Tetragonal Rb2PbF2I4 from first principles

This crystal was derived from Cs2PbF2Cl4 (I4/mmm; itself a constructed crystal) by replacing Cl by I, then replacing Cs by Rb.

Method
We optimised the atoms and lattice with plane-wave HSE06 in VASP, keeping the symmetry. For comparison we relaxed it with r2SCAN (VASP) and the machine-learned potential SevenNet-l3i5.

Computing times, on virtual CPUs of a shared Intel Xeon server
Method | k-points | One run
HSE06 (VASP) | 2×2×2 | 5.8 min on 4 CPUs
r2SCAN (VASP) | 5×5×5 | 4.2 min on 6 CPUs
SCAN+rVV10 (VASP) | 5×5×5 | 13 min on 2 CPUs
r2SCANh (VASP) | 3×3×3 | 2.8 min on 16 CPUs
SevenNet-l3i5 | n/a | under 1 s on 1 CPU
One run is the wall time to compute the 9-atom cell from scratch, at fixed geometry with those k-points, plus any analysis of its bands, orbitals and charges, which differs between methods. Semilocal runs correct the energies, forces and stresses of HSE06 (VASP) for a coarse k-mesh, and a single run's time leaves them out.

A machine-learned potential finds that this structure, once disturbed, distorts and gains at least 73 meV per atom. Spin-orbit coupling is left out of the properties listed below, though the crystal holds I and Pb. The formation energy's elemental references include the I2 molecule. The HSE06 k-mesh is coarse, which can put its gap about 0.05 eV off.

Structure
The crystal is tetragonal (I4/mmm). Its primitive cell in extended XYZ format, in Å:
9
Lattice="-4.1486 4.1486 5.1751 4.1486 -4.1486 5.1751 4.1486 4.1486 -5.1751" pbc="T T T"
F 0 0 2.099
F 0 0 8.252
I 2.062 2.062 0
I 2.087 2.087 5.175
I 2.087 -2.087 5.175
I -2.087 2.087 5.175
Rb 0 4.149 2.588
Rb 4.149 0 2.588
Pb 0 0 0

Stability
At 0 K, SevenNet-l3i5 finds it unstable, with imaginary vibration at the zone centre (down to 29i cm⁻¹).

Properties
Property | HSE06 | r2SCAN | SevenNet-l3i5
Band gap (eV) | 1.30 | 0.55 | n/a
Formation energy (eV/atom) | −1.397 | −1.537 | −1.401
Volume per atom (Å³) | 39.59 | 37.92 | 38.08
Harmonic-mean electron mass (m_e) | 0.452 | 0.396 | n/a

In HSE06 the gap is direct; the valence edge is mainly I p; the conduction edge is mainly I p, Pb s and F p. PBEsol in the program GPAW disagrees on the band gap, giving 0.21 eV.